Relaxed point defects in Zn3P2S8 (P-4n2)

Each is one defect in a periodic cell, named by the atoms that it adds and removes. Nearby atoms may have rearranged, and its site needn't be the most stable one. Unless it was free, the lattice is the bulk crystal's, which may come from another functional.

One S vacancy (P8S31Zn12, charge +2), loosely relaxed in r2SCAN:
51
Lattice="-7.8315 -7.8315 0 7.8315 -7.8315 0 0 -7.8315 9.1005" pbc="T T T"
Zn 0.031 -7.819 0.025
Zn -0.019 -3.952 0.214
S 2.061 -4.179 1.149
S -2.1 -3.65 1.125
S -2.053 -11.566 1.201
S 5.862 -7.977 1.239
S -5.877 -7.61 1.191
S -1.959 -8.042 1.278
S 1.983 -7.655 1.26
S 1.816 -11.906 1.354
P 2.362 -13.659 1.928
P 5.936 -9.825 2.246
P -1.892 -9.881 2.286
P 1.895 -5.825 2.283
S -4.095 -13.735 3.284
S -3.725 -9.823 3.294
S 4.093 -9.719 3.256
S -0.239 -17.503 3.366
S 3.72 -13.739 3.362
S -0.202 -9.642 3.372
S 0.252 -5.997 3.42
Zn -0.013 -3.913 4.352
Zn -3.991 -11.802 4.536
Zn 3.914 -11.635 4.517
Zn -3.871 -15.645 4.695
Zn -3.845 -8.075 4.838
Zn -0.163 -11.206 4.963
S -1.771 -15.334 5.605
S -1.791 -7.563 5.615
S 1.888 -15.903 5.702
S 5.861 -11.921 5.758
S -5.934 -11.567 5.801
S 1.944 -11.602 5.827
S 1.928 -8.108 5.754
S -2.09 -11.893 5.925
P 1.973 -17.578 6.825
P -1.996 -13.781 6.845
P 5.789 -13.755 6.761
P 2.068 -9.765 6.865
S -0.176 -21.512 7.743
S 0.118 -17.59 7.804
S -0.185 -13.682 7.866
S 4.156 -13.634 7.904
S 0.218 -9.831 7.852
S -4.142 -17.888 8.017
S 3.576 -17.772 8.023
S -3.685 -13.731 7.952
Zn -3.668 -15.84 8.791
Zn 3.898 -15.676 8.949
Zn -0.158 -19.572 9.039
Zn 7.717 -15.646 8.97

One S vacancy (P8S31Zn12, charge -2), loosely relaxed in r2SCAN:
51
Lattice="-7.8315 -7.8315 0 7.8315 -7.8315 0 0 -7.8315 9.1005" pbc="T T T"
Zn -7.588 -7.906 0.031
Zn -0.016 -7.831 0.015
Zn 0.021 -3.865 0.059
Zn -0.03 -11.738 0.161
S 2.056 -4.119 1.145
S -2.02 -3.686 1.143
S 1.88 -12.035 1.237
S -2.068 -11.481 1.208
S -5.762 -8.08 1.218
S -1.987 -8.015 1.236
S 5.946 -8.05 1.224
S 1.989 -7.622 1.238
P 5.96 -9.855 2.27
P -1.902 -9.806 2.317
P 1.909 -5.785 2.253
P 1.26 -13.365 2.767
S -4.109 -13.694 3.29
S 4.131 -9.79 3.28
S -3.733 -9.746 3.332
S -0.24 -17.532 3.434
S 3.341 -13.669 3.39
S 0.259 -5.964 3.39
S -0.299 -9.613 3.502
Zn 0.31 -11.77 4.157
Zn 0.012 -3.925 4.425
Zn 3.947 -11.799 4.537
Zn 3.841 -15.551 4.635
Zn -3.858 -11.712 4.57
Zn -3.889 -15.679 4.685
S -1.805 -15.396 5.615
S 1.873 -8.081 5.641
S 1.847 -15.908 5.747
S -1.835 -12 5.678
S -1.91 -7.574 5.659
S 5.911 -11.955 5.807
S -5.866 -11.557 5.814
S 2.007 -11.547 5.798
P -2 -13.758 6.773
P 5.83 -13.786 6.837
P 2.09 -9.743 6.78
P 2.001 -17.566 6.855
S -4.004 -17.686 7.748
S 0.209 -9.821 7.724
S 0.158 -17.631 7.839
S -0.176 -13.7 7.835
S -0.21 -21.56 7.884
S -3.631 -13.611 7.924
S 3.639 -17.747 8.008
S 4.17 -13.614 7.97
Zn -4.054 -15.694 8.96
Zn 3.979 -15.676 8.976

One S vacancy (P8S31Zn12, charge +1, atomic moments summing to 0.6 μB), relaxed in r2SCAN:
51
Lattice="-7.8315 -7.8315 0 7.8315 -7.8315 0 0 -7.8315 9.1005" pbc="T T T"
Zn -0.04 -11.742 0.061
Zn -0.004 -3.947 0.169
S 2.06 -4.175 1.143
S -2.077 -3.668 1.115
S 2 -11.99 1.164
S -2.029 -11.539 1.2
S -5.862 -7.69 1.201
S 1.966 -7.652 1.246
S -1.973 -8.031 1.251
S 5.873 -8.007 1.25
P 2.003 -13.706 2.196
P -1.893 -9.853 2.282
P 5.938 -9.851 2.253
P 1.888 -5.826 2.272
S 3.753 -13.762 3.301
S -4.105 -13.729 3.278
S -3.712 -9.784 3.304
S 4.1 -9.766 3.264
S -0.243 -17.529 3.382
S -0.198 -9.607 3.364
S 0.248 -5.997 3.415
Zn -0.019 -3.928 4.383
Zn -3.984 -11.77 4.513
Zn 3.934 -11.742 4.486
Zn -3.879 -15.67 4.676
Zn 3.94 -15.715 4.732
Zn -0.13 -11.209 4.916
S -1.788 -15.361 5.6
S 1.868 -15.889 5.694
S 1.91 -8.117 5.715
S -1.833 -7.589 5.682
S 5.871 -11.941 5.783
S -5.918 -11.552 5.795
S 1.963 -11.602 5.812
S -2.059 -11.922 5.86
P 1.99 -17.555 6.817
P -2.011 -13.795 6.826
P 5.806 -13.768 6.809
P 2.075 -9.763 6.848
S -0.181 -21.523 7.808
S 0.144 -17.614 7.807
S -0.189 -13.69 7.837
S 0.218 -9.833 7.824
S -3.684 -13.675 7.932
S -4.122 -17.802 7.984
S 3.609 -17.742 7.996
S 4.17 -13.608 7.955
Zn -3.866 -15.733 8.92
Zn 3.912 -15.662 8.961
Zn -0.027 -7.839 9.05
Zn 0.005 -15.663 9.096

One S vacancy (P8S31Zn12, charge -1, atomic moments summing to 0.6 μB), loosely relaxed in r2SCAN:
51
Lattice="-7.8315 -7.8315 0 7.8315 -7.8315 0 0 -7.8315 9.1005" pbc="T T T"
Zn -7.712 -7.902 0.021
Zn -0.024 -7.839 0.01
Zn -0.01 -11.75 0.142
Zn 0.003 -3.904 0.093
S 2.057 -4.16 1.125
S -2.045 -3.679 1.138
S 1.961 -11.967 1.214
S -2.062 -11.509 1.167
S -1.997 -8.029 1.24
S 5.903 -8.035 1.246
S 1.972 -7.643 1.245
S -5.89 -7.739 1.296
P 5.949 -9.857 2.273
P -1.907 -9.841 2.288
P 1.896 -5.809 2.257
P 1.51 -13.382 2.645
S -4.115 -13.712 3.287
S -3.738 -9.758 3.302
S 4.121 -9.788 3.291
S -0.234 -17.535 3.411
S 3.518 -13.654 3.373
S 0.247 -5.975 3.394
S -0.28 -9.697 3.451
Zn 0.282 -11.858 4.169
Zn 0.018 -3.925 4.418
Zn -3.858 -11.728 4.547
Zn 3.972 -11.754 4.58
Zn -3.909 -15.674 4.688
Zn 3.882 -15.592 4.659
S -1.808 -12.063 5.62
S 1.86 -15.901 5.719
S -1.835 -15.47 5.665
S 1.851 -8.096 5.653
S -1.872 -7.565 5.657
S 5.928 -11.925 5.835
S -5.851 -11.553 5.797
S 2.001 -11.563 5.812
P 2.02 -17.561 6.834
P -1.991 -13.798 6.768
P 5.836 -13.772 6.831
P 2.03 -9.736 6.814
S 0.184 -17.636 7.834
S -0.176 -13.714 7.829
S 0.163 -9.824 7.768
S -0.193 -21.558 7.867
S -4.142 -17.667 7.922
S -3.63 -13.579 7.906
S 3.669 -17.734 7.971
S 4.178 -13.612 7.961
Zn 3.945 -15.671 8.969
Zn -4.088 -15.6 9.019

One Zn vacancy (P8S32Zn11, charge -2), relaxed in r2SCAN:
51
Lattice="-7.8315 -7.8315 0 7.8315 -7.8315 0 0 -7.8315 9.1005" pbc="T T T"
Zn 0 -7.829 0
Zn 0.004 -11.856 0.086
Zn -0.001 -3.807 0.085
S -2.044 -11.504 1.143
S 2.047 -4.156 1.149
S 2.043 -11.971 1.165
S 5.941 -8.076 1.188
S -1.972 -8.037 1.243
S -5.937 -7.592 1.172
S 1.977 -7.621 1.241
S -2.04 -3.696 1.163
P 1.916 -13.693 2.219
P 5.915 -9.808 2.227
P -1.891 -9.86 2.274
P 1.89 -5.802 2.275
S -4.112 -13.721 3.298
S 3.745 -13.697 3.278
S -3.718 -9.766 3.307
S 4.083 -9.793 3.282
S -0.282 -17.522 3.42
S 0.287 -13.819 3.421
S -0.253 -9.696 3.425
S 0.256 -5.977 3.43
Zn 0.054 -11.769 4.403
Zn -0.056 -3.906 4.414
Zn -3.916 -11.746 4.55
Zn 3.916 -11.745 4.546
Zn -3.938 -15.715 4.687
Zn 3.931 -15.601 4.693
S 1.86 -15.912 5.671
S -1.86 -15.408 5.662
S 1.848 -8.121 5.674
S -1.847 -7.541 5.674
S -1.935 -11.945 5.793
S 5.866 -11.916 5.815
S 1.966 -11.578 5.809
S -5.891 -11.546 5.796
P 2.03 -17.549 6.825
P -2.024 -13.775 6.819
P 5.863 -13.744 6.874
P 1.976 -9.752 6.874
S -0.234 -21.603 7.912
S -4.128 -17.708 7.923
S 0.208 -17.631 7.854
S -0.205 -13.686 7.854
S -3.67 -13.621 7.945
S 4.139 -13.622 7.928
S 0.243 -9.722 7.912
S 3.677 -17.704 7.951
Zn -4.02 -15.669 9.005
Zn 4.029 -15.658 9.012

One P vacancy (P7S32Zn12, charge -5), loosely relaxed in r2SCAN:
51
Lattice="-7.8315 -7.8315 0 7.8315 -7.8315 0 0 -7.8315 9.1005" pbc="T T T"
Zn -0.012 -3.94 0.042
S -2.155 -11.201 0.922
Zn -0.087 -12.529 1.136
S 2.029 -4.164 1.115
S -2.022 -3.727 1.147
S 5.92 -8.15 1.175
S -2.036 -7.916 1.239
S -5.871 -7.765 1.279
S 1.933 -7.677 1.306
S 1.772 -11.261 1.368
P 5.97 -9.896 2.276
P -1.975 -9.751 2.275
P 1.897 -5.807 2.273
S -0.528 -13.504 3.148
S -4.055 -13.675 3.223
S 3.743 -13.697 3.29
S -3.799 -9.709 3.325
S -0.207 -17.562 3.413
Zn 0.836 -11.716 3.394
S 4.222 -9.833 3.373
S 0.256 -5.951 3.436
S -0.5 -9.603 3.593
Zn 4.141 -11.978 4.549
Zn 0.029 -3.912 4.502
Zn -3.88 -15.64 4.632
Zn 4.041 -15.446 4.599
Zn -3.798 -11.684 4.555
S 1.949 -15.785 5.631
S 2.016 -11.596 5.571
S 1.858 -8.13 5.571
S -1.925 -15.418 5.778
S -5.834 -11.467 5.756
S -1.983 -11.958 5.92
S -1.797 -7.608 5.851
S 6.005 -11.952 5.976
P 2.047 -9.84 6.651
P 1.985 -17.424 6.775
P -2.156 -13.733 6.874
P 5.924 -13.804 6.989
S 0.212 -17.59 7.735
S 0.195 -9.916 7.663
S -4.142 -17.785 7.782
S 3.678 -17.652 7.862
S -0.277 -13.736 7.883
S -3.794 -13.7 8.02
S -0.158 -21.59 8.079
S 4.216 -13.615 8.067
Zn 3.898 -15.704 9.016
Zn -7.598 -15.878 9.098
Zn -4.123 -15.795 9.055
Zn -0.073 -15.767 9.089

One P vacancy (P7S32Zn12, charge -4, atomic moments summing to 0.6 μB), loosely relaxed in r2SCAN:
51
Lattice="-7.8315 -7.8315 0 7.8315 -7.8315 0 0 -7.8315 9.1005" pbc="T T T"
Zn -0.012 -3.934 0.032
S -2.182 -11.259 0.97
Zn -0.206 -12.565 1.075
S 2.017 -4.133 1.133
S -2.023 -3.702 1.128
S 5.93 -8.12 1.188
S -2.053 -7.942 1.202
S 1.921 -7.603 1.249
S -5.863 -7.806 1.275
S 1.818 -11.63 1.426
P 5.964 -9.883 2.271
P -1.98 -9.747 2.262
P 1.874 -5.781 2.274
S -0.239 -13.546 3.135
S -4.125 -13.663 3.277
S 3.878 -13.709 3.271
S 4.194 -9.837 3.348
S -3.77 -9.687 3.349
S -0.224 -17.556 3.421
S 0.225 -5.933 3.417
Zn 0.788 -11.576 3.478
S -0.437 -9.551 3.521
Zn 4.152 -11.972 4.54
Zn 0.011 -3.904 4.513
Zn -3.913 -15.667 4.641
Zn 4.03 -15.427 4.632
Zn -3.865 -11.657 4.586
S 2.02 -11.595 5.56
S 1.831 -8.13 5.569
S 1.945 -15.803 5.674
S -1.915 -15.407 5.708
S -1.977 -11.978 5.828
S -5.859 -11.473 5.805
S -1.808 -7.608 5.893
S 6.006 -11.928 5.996
P 2.034 -9.836 6.649
P 1.991 -17.436 6.828
P -2.15 -13.734 6.826
P 5.914 -13.784 6.994
S 0.181 -9.923 7.645
S -4.141 -17.774 7.752
S 0.242 -17.612 7.842
S -0.27 -13.715 7.832
S 3.664 -17.674 7.95
S -3.779 -13.692 7.983
S -0.159 -21.597 8.084
S 4.209 -13.585 8.069
Zn -4.142 -15.787 9.023
Zn 3.929 -15.67 9.003
Zn -0.094 -15.706 9.053
Zn 0.237 -8.069 9.097

One interstitial S atom (P8S33Zn12, charge -2), loosely relaxed in r2SCAN:
53
Lattice="-7.8315 -7.8315 0 7.8315 -7.8315 0 0 -7.8315 9.1005" pbc="T T T"
Zn 0.046 -15.629 0.059
Zn -3.934 -7.683 0.074
Zn -0.064 -12.011 0.39
S -2.229 -11.165 0.781
S 2.086 -4.177 1.012
S 5.791 -8.222 1.086
S -1.978 -3.806 1.121
S 2.1 -12.02 1.235
S 1.958 -7.649 1.151
S -1.88 -7.866 1.32
S -5.898 -7.641 1.403
S -0.545 -13.58 2.112
P 5.914 -9.95 2.205
P -1.932 -9.777 2.175
P 1.914 -5.813 2.16
P 1.65 -13.616 2.458
S 3.925 -13.742 3.125
S -4.073 -13.709 3.151
S -0.264 -17.542 3.342
S 4.132 -9.856 3.274
S -3.735 -9.734 3.251
S 0.292 -5.966 3.326
S -0.314 -9.911 3.353
Zn -0.538 -12.175 3.945
Zn -3.979 -11.738 4.441
Zn -0.009 -3.922 4.369
S 1.219 -13.542 4.471
Zn 3.904 -11.904 4.518
Zn -3.908 -15.679 4.58
Zn 3.958 -15.531 4.581
S -1.866 -15.404 5.622
S 1.945 -16.002 5.691
S -2.033 -11.953 5.725
S 1.939 -7.869 5.703
S -1.819 -7.647 5.666
S 5.92 -11.975 5.776
S -5.896 -11.638 5.75
S 2.042 -11.291 5.779
P 2.034 -17.656 6.823
P -2.072 -13.774 6.773
P 5.901 -13.816 6.773
P 2.122 -9.549 6.824
S -0.113 -21.559 7.762
S 0.231 -17.713 7.837
S -0.213 -13.689 7.754
S 0.247 -9.701 7.808
S 4.242 -13.646 7.915
S 3.68 -17.839 7.966
S -4.121 -17.503 8.05
S -3.675 -13.565 7.954
Zn 3.879 -15.728 8.823
Zn -0.027 -15.706 8.976
Zn 0.036 -11.684 9.095

One interstitial S atom (P8S33Zn12, charge -1, atomic moments summing to 0.7 μB), relaxed in r2SCAN:
53
Lattice="-7.8315 -7.8315 0 7.8315 -7.8315 0 0 -7.8315 9.1005" pbc="T T T"
Zn -7.81 -7.838 0.015
Zn 0.028 -3.882 0.032
Zn 0.038 -11.806 0.263
S -2.195 -11.218 0.824
S 2.078 -4.181 1.048
S 5.824 -8.186 1.147
S -1.989 -3.797 1.136
S 2.146 -11.963 1.231
S -1.94 -7.87 1.246
S 1.962 -7.658 1.181
S -5.909 -7.624 1.335
S -0.542 -13.433 2.188
P 5.939 -9.949 2.23
P -1.948 -9.747 2.158
P 1.91 -5.821 2.191
P 1.731 -13.608 2.37
S -4.077 -13.715 3.184
S 3.868 -13.716 3.174
S -3.74 -9.728 3.241
S -0.306 -9.758 3.321
S 4.14 -9.846 3.279
S -0.236 -17.557 3.363
S 0.286 -5.987 3.356
Zn -0.393 -11.955 4.003
S 1.009 -13.824 4.285
Zn 0.002 -3.939 4.387
Zn 3.911 -11.85 4.543
Zn -3.95 -11.738 4.453
Zn -3.917 -15.685 4.597
Zn 3.964 -15.555 4.608
S -1.868 -15.423 5.628
S 1.967 -16.033 5.724
S -1.99 -11.943 5.725
S 1.963 -11.393 5.733
S 1.895 -7.967 5.668
S -1.813 -7.614 5.68
S 5.916 -11.958 5.802
S -5.869 -11.65 5.778
P -2.044 -13.778 6.76
P 5.869 -13.794 6.804
P 2.069 -9.643 6.785
P 2.074 -17.684 6.857
S -0.149 -21.54 7.829
S 0.227 -17.705 7.836
S -0.194 -13.689 7.751
S 0.213 -9.752 7.792
S -3.668 -13.574 7.915
S 4.202 -13.646 7.929
S 3.698 -17.848 8.021
S -4.156 -17.596 7.989
Zn 3.904 -15.724 8.876
Zn -0.005 -15.678 9
Zn -3.964 -15.567 9.045

One interstitial S atom (P8S33Zn12, charge -3, atomic moments summing to 0.6 μB), loosely relaxed in r2SCAN:
53
Lattice="-7.8315 -7.8315 0 7.8315 -7.8315 0 0 -7.8315 9.1005" pbc="T T T"
Zn -3.96 -7.735 0.041
Zn -7.725 -7.805 0.064
Zn -0.099 -12.087 0.508
S -2.229 -11.158 0.794
S 5.797 -8.244 1.048
S 2.072 -4.149 1.025
S 1.955 -7.642 1.143
S -1.976 -3.814 1.107
S 2.047 -11.958 1.292
S -1.886 -7.866 1.311
S -5.845 -7.83 1.306
S -0.613 -13.656 2.184
P 5.908 -9.953 2.187
P -1.933 -9.768 2.186
P 1.911 -5.801 2.153
P 1.656 -13.63 2.529
S -4.071 -13.696 3.134
S 3.973 -13.723 3.15
S -0.273 -17.55 3.334
S 4.136 -9.853 3.269
S -3.73 -9.724 3.271
S 0.291 -5.967 3.324
S -0.325 -9.909 3.373
Zn -0.546 -12.186 3.939
Zn -3.978 -11.733 4.442
Zn -0.026 -3.925 4.371
Zn 3.899 -11.907 4.524
Zn -3.903 -15.668 4.567
Zn 3.937 -15.498 4.582
S 1.192 -13.486 4.597
S -1.858 -15.383 5.6
S 1.918 -15.994 5.664
S -2.043 -11.937 5.736
S -5.903 -11.639 5.74
S 2.038 -11.274 5.742
S 1.952 -7.832 5.7
S -1.832 -7.643 5.686
S 5.927 -11.969 5.795
P 2.025 -17.645 6.804
P -2.073 -13.764 6.768
P 5.901 -13.811 6.788
P 2.169 -9.538 6.791
S -0.128 -21.55 7.796
S 0.24 -17.712 7.838
S -0.22 -13.679 7.765
S 0.273 -9.695 7.764
S 3.691 -17.821 7.92
S -4.018 -17.516 7.927
S 4.231 -13.638 7.922
S -3.667 -13.584 7.959
Zn 3.876 -15.729 8.816
Zn -0.037 -15.71 8.97
Zn 0.036 -11.649 9.069

One interstitial Zn atom (P8S32Zn13, charge +2), loosely relaxed in r2SCAN:
53
Lattice="-7.8315 -7.8315 0 7.8315 -7.8315 0 0 -7.8315 9.1005" pbc="T T T"
Zn -0.095 -11.784 0.06
Zn 0.09 -3.881 0.072
S -2.09 -11.489 1.123
S 2.092 -4.181 1.127
S 1.958 -11.91 1.244
S 5.854 -8.061 1.24
S -5.847 -7.606 1.238
S -1.955 -7.996 1.26
S 1.957 -7.67 1.255
S -1.956 -3.76 1.255
P 1.911 -13.68 2.331
P -1.898 -9.847 2.266
P 5.919 -9.817 2.336
P 1.9 -5.822 2.267
S -4.086 -13.732 3.259
S 3.738 -13.703 3.303
S -3.748 -9.765 3.253
S 4.09 -9.786 3.308
S -0.232 -17.551 3.401
S 0.226 -13.782 3.387
S -0.263 -9.667 3.414
S 0.262 -6.007 3.409
Zn 0.039 -11.709 4.413
Zn -0.029 -3.966 4.41
Zn -3.912 -11.746 4.467
Zn 3.913 -11.746 4.615
Zn 3.96 -15.697 4.674
Zn -3.962 -15.631 4.687
S 1.883 -15.893 5.688
S -1.881 -15.434 5.694
S 1.823 -8.102 5.672
S -1.829 -7.579 5.675
S -1.954 -11.924 5.78
S 5.899 -11.926 5.824
S -5.868 -11.572 5.779
S 1.938 -11.583 5.835
P 1.981 -17.575 6.753
P -1.983 -13.752 6.753
P 5.821 -13.772 6.817
P 2.01 -9.733 6.824
S -0.162 -21.542 7.824
S 0.223 -17.639 7.845
S 3.755 -17.621 7.835
S -3.759 -13.7 7.83
S 0.161 -9.784 7.834
S -0.229 -13.68 7.852
S -4.176 -17.749 7.96
S 4.181 -13.579 7.958
Zn -3.879 -15.749 9.018
Zn 3.884 -15.574 9.024
Zn -0.003 -15.662 9.098
Zn -3.914 -11.745 9.094
Zn 0.001 -7.829 9.095

One interstitial Zn atom (P8S32Zn13, charge +1, atomic moments summing to 0.5 μB), loosely relaxed in r2SCAN:
53
Lattice="-7.8315 -7.8315 0 7.8315 -7.8315 0 0 -7.8315 9.1005" pbc="T T T"
Zn 0.001 -15.661 0.006
Zn -0.077 -11.773 0.073
Zn 0.06 -3.903 0.066
S -2.087 -11.493 1.127
S 2.074 -4.18 1.125
S 1.96 -11.855 1.244
S -1.96 -7.987 1.249
S 1.964 -7.675 1.245
S -5.856 -7.641 1.249
S 5.866 -8.022 1.257
S -1.957 -3.816 1.253
P 1.918 -13.675 2.326
P -1.901 -9.843 2.263
P 5.909 -9.823 2.322
P 1.9 -5.824 2.265
S -4.085 -13.733 3.263
S 3.765 -13.708 3.302
S -3.744 -9.763 3.27
S 4.081 -9.782 3.342
S -0.226 -17.558 3.378
S 0.239 -13.788 3.412
S -0.256 -9.657 3.402
S 0.266 -6.01 3.417
Zn 0.028 -11.708 4.397
Zn -0.034 -3.959 4.401
Zn -3.927 -11.748 4.481
Zn 3.904 -11.753 4.602
Zn 3.949 -15.683 4.678
Zn -3.969 -15.634 4.699
S 1.873 -15.897 5.673
S -1.889 -15.437 5.692
S 1.808 -8.091 5.677
S -1.832 -7.577 5.68
S -1.958 -11.914 5.762
S 5.893 -11.929 5.821
S -5.886 -11.58 5.769
S 1.928 -11.579 5.821
P 1.991 -17.575 6.758
P 5.826 -13.77 6.822
P -1.979 -13.748 6.752
P 2.006 -9.731 6.821
S -0.154 -21.534 7.831
S 3.813 -17.62 7.826
S -3.776 -13.699 7.84
S -0.195 -13.693 7.823
S 0.159 -9.79 7.847
S -4.167 -17.738 7.944
S 0.21 -17.637 7.851
S 4.188 -13.585 7.971
Zn -3.899 -15.734 9.023
Zn 3.907 -15.6 9.027
Zn 3.917 -19.57 9.097
Zn -0.002 -15.662 9.092

One interstitial P atom (P9S32Zn12, charge +5), loosely relaxed in r2SCAN:
53
Lattice="-7.8315 -7.8315 0 7.8315 -7.8315 0 0 -7.8315 9.1005" pbc="T T T"
Zn -0.002 -15.664 0.007
P 3.914 -11.735 0
Zn -3.898 -8.102 0.067
Zn 3.9 -7.589 0.053
S 2.155 -11.903 1.13
S -2.147 -3.75 1.127
S -2.102 -11.474 1.158
S 1.946 -7.708 1.245
S 2.112 -4.192 1.16
S -1.944 -7.958 1.253
S 5.845 -8.007 1.282
S -5.843 -7.66 1.276
P -1.874 -9.811 2.267
P 1.877 -5.856 2.261
P 2.032 -13.762 2.35
P 5.805 -9.739 2.357
S 0.233 -13.545 3.127
S -0.235 -17.764 3.165
S -4.085 -13.748 3.224
S -3.752 -9.747 3.22
S 3.776 -13.732 3.385
S 4.056 -9.77 3.39
S -0.241 -9.573 3.404
S 0.235 -6.09 3.382
Zn -3.912 -11.745 4.378
Zn 0.14 -11.581 4.385
Zn -0.115 -4.088 4.385
Zn -4.081 -15.539 4.699
Zn 3.916 -11.755 4.705
Zn -3.747 -7.963 4.702
S -1.931 -11.883 5.7
S -5.892 -11.612 5.695
S 1.739 -8.084 5.677
S -1.743 -7.613 5.703
S 2.106 -15.895 5.936
S 5.921 -11.931 5.853
S 1.921 -11.592 5.871
S -2.116 -15.425 5.955
P 1.898 -17.692 6.73
P -1.911 -13.628 6.736
P 5.854 -13.799 6.821
P 1.977 -9.712 6.818
S -0.126 -21.554 7.836
S 0.163 -17.651 7.8
S -0.187 -13.671 7.821
S 0.127 -9.773 7.838
S -4.187 -17.773 7.919
S 4.192 -13.565 7.926
S 3.742 -17.805 7.951
S -3.763 -13.488 7.966
Zn -0.252 -19.599 9.026
Zn 0.261 -11.724 9.028
Zn -0.003 -15.665 9.084

One interstitial P atom (P9S32Zn12, charge +4, atomic moments summing to 0.7 μB), loosely relaxed in r2SCAN:
53
Lattice="-7.8315 -7.8315 0 7.8315 -7.8315 0 0 -7.8315 9.1005" pbc="T T T"
Zn -0.005 -7.83 0.026
Zn 7.818 -7.823 0.002
Zn 0.137 -3.908 0.023
Zn -3.874 -8.136 0.129
S 2.234 -12.009 1.032
S -2.011 -11.467 1.184
S 5.776 -8.095 1.174
S 2.063 -4.195 1.182
S -2.102 -3.895 1.209
S -1.922 -7.968 1.331
S -5.86 -7.688 1.305
S 1.939 -7.698 1.284
P 2.026 -13.755 2.337
P -1.833 -9.823 2.332
P 5.776 -9.803 2.289
P 1.877 -5.853 2.303
S 0.233 -13.557 3.147
S -0.294 -17.723 3.187
S -4.083 -13.741 3.261
S -3.707 -9.771 3.28
S 4.011 -9.797 3.321
S 3.786 -13.716 3.356
S -0.217 -9.59 3.494
S 0.252 -6.071 3.452
Zn -0.07 -4.042 4.424
Zn -3.931 -11.758 4.457
Zn 0.126 -11.616 4.453
Zn 3.966 -15.73 4.711
Zn -4.029 -15.596 4.691
Zn 3.916 -11.738 4.674
S 1.783 -15.854 5.536
S 1.811 -8.1 5.747
S -1.845 -7.563 5.736
S -1.98 -15.443 5.805
S -1.955 -11.916 5.794
S 5.908 -11.896 5.849
S -5.896 -11.545 5.763
S 1.951 -11.613 5.899
P 1.904 -17.51 6.646
P -1.898 -13.715 6.755
P 5.819 -13.741 6.854
P 2.019 -9.746 6.873
S 3.745 -17.354 7.584
S -0.135 -21.533 7.83
S 0.197 -17.583 7.802
S -0.165 -13.703 7.839
S 0.156 -9.791 7.863
S -4.149 -17.812 7.982
S -3.695 -13.74 8.009
S 4.206 -13.467 8.016
Zn -0.144 -19.549 9.026
Zn 3.775 -15.449 9
P -3.825 -11.842 8.978

S in place of one Zn atom (P8S33Zn11, charge +2), relaxed in r2SCAN:
52
Lattice="-7.8315 -7.8315 0 7.8315 -7.8315 0 0 -7.8315 9.1005" pbc="T T T"
S -0.142 -11.803 0.127
Zn -0.007 -3.915 0.236
S 1.7 -11.952 1.061
S -1.876 -8.086 1.196
S -5.932 -7.619 1.206
S 2.089 -4.177 1.16
S -2.087 -3.643 1.183
S -1.87 -11.654 1.29
S 5.831 -7.995 1.303
S 2.011 -7.657 1.299
P 1.75 -13.73 2.309
P -1.772 -9.782 2.344
P 5.908 -9.831 2.323
P 1.926 -5.816 2.305
S 3.643 -13.582 3.129
S -3.664 -9.847 3.175
S -4.073 -13.72 3.324
S 4.068 -9.747 3.333
S 0.274 -5.982 3.428
S -0.278 -17.487 3.46
S 0.145 -13.811 3.461
S -0.134 -9.702 3.451
Zn 0.031 -3.906 4.376
Zn -3.878 -7.788 4.456
Zn -3.922 -11.778 4.593
Zn -0.002 -11.75 4.567
Zn 3.915 -11.69 4.589
Zn -3.917 -15.641 4.75
S 1.941 -15.903 5.505
S -1.91 -7.669 5.598
S -1.848 -15.337 5.721
S 5.906 -12.002 5.776
S -5.886 -11.533 5.815
S 1.857 -8.089 5.767
S -1.973 -11.867 5.874
S 1.975 -11.589 5.868
P 2.063 -17.488 6.736
P 5.793 -13.851 6.737
P -2.015 -13.709 6.886
P 2.017 -9.757 6.89
S -0.129 -21.81 7.629
S 0.178 -17.314 7.581
S -0.169 -13.605 7.864
S 0.166 -9.878 7.854
S -4.163 -17.748 8.03
S 3.623 -17.701 7.974
S -3.663 -13.585 8.036
S 4.24 -13.624 7.976
Zn -3.884 -15.671 8.928
Zn 3.917 -15.667 8.989
Zn 0.137 -15.549 9.071
Zn -0.115 -7.964 9.095

S in place of one Zn atom (P8S33Zn11, charge +1, atomic moments summing to 0.7 μB), loosely relaxed in r2SCAN:
52
Lattice="-7.8315 -7.8315 0 7.8315 -7.8315 0 0 -7.8315 9.1005" pbc="T T T"
Zn 0.01 -3.911 0.192
S -0.162 -11.812 0.45
S 2.094 -4.192 1.129
S -2.069 -3.641 1.138
S -1.898 -8.129 1.189
S 5.846 -7.996 1.245
S -5.938 -7.573 1.182
S 1.716 -11.853 1.31
S 2.006 -7.66 1.253
S -1.891 -11.711 1.566
P 1.785 -13.707 2.343
P 5.938 -9.826 2.274
P 1.908 -5.83 2.274
P -1.834 -9.784 2.411
S 3.691 -13.615 3.142
S -3.731 -9.805 3.224
S -4.104 -13.728 3.316
S 4.102 -9.756 3.294
S -0.245 -17.494 3.402
S 0.252 -5.985 3.389
S 0.198 -13.861 3.531
S -0.201 -9.64 3.535
Zn 0.033 -3.906 4.359
Zn 3.91 -15.606 4.519
Zn -0.002 -11.748 4.541
Zn -3.937 -11.763 4.581
Zn 3.946 -11.713 4.556
Zn -3.91 -15.666 4.709
S 1.903 -15.861 5.526
S -1.929 -7.674 5.571
S -1.864 -15.351 5.706
S 5.927 -12.002 5.737
S 1.885 -8.119 5.729
S 1.998 -11.599 5.84
S -5.893 -11.516 5.785
S -1.979 -11.883 5.86
P 2.012 -17.47 6.729
P 5.858 -13.857 6.718
P -2.04 -13.725 6.867
P 2.051 -9.771 6.864
S -0.074 -21.774 7.527
S 0.149 -17.399 7.577
S 0.204 -9.862 7.838
S 3.602 -17.685 7.941
S -0.2 -13.632 7.859
S -4.13 -17.744 8.01
S -3.69 -13.592 8.015
S 4.307 -13.595 7.972
Zn -3.908 -15.668 8.947
Zn 3.92 -15.642 8.928
Zn 0.112 -15.621 9.027
Zn -0.102 -7.881 9.007
